Relaxed structures from a DFT study of a free-standing 0.46 nm diameter [100] nanowire of Ag (Fm-3m); 4 atoms per repeat

They can include metastable forms, forms that only their symmetry keeps from distorting, and reference structures, such as a clean host or a free molecule. Many lattices were held, and may come from another functional.

A wire (4 Ag atoms), relaxed in PBEsol:
4
Lattice="4.1051 0 0 0 13.9 0 0 -6.95 12.0378" pbc="T F F"
Ag 2.053 3.475 4.68
Ag 0 2.136 6.019
Ag 0 4.814 6.019
Ag 2.053 3.475 7.358

A wire (4 Ag atoms), relaxed in r2SCAN:
4
Lattice="4.1051 0 0 0 13.9 0 0 -6.95 12.0378" pbc="T F F"
Ag 2.053 3.475 4.657
Ag 0 2.113 6.019
Ag 0 4.837 6.019
Ag 2.053 3.475 7.381
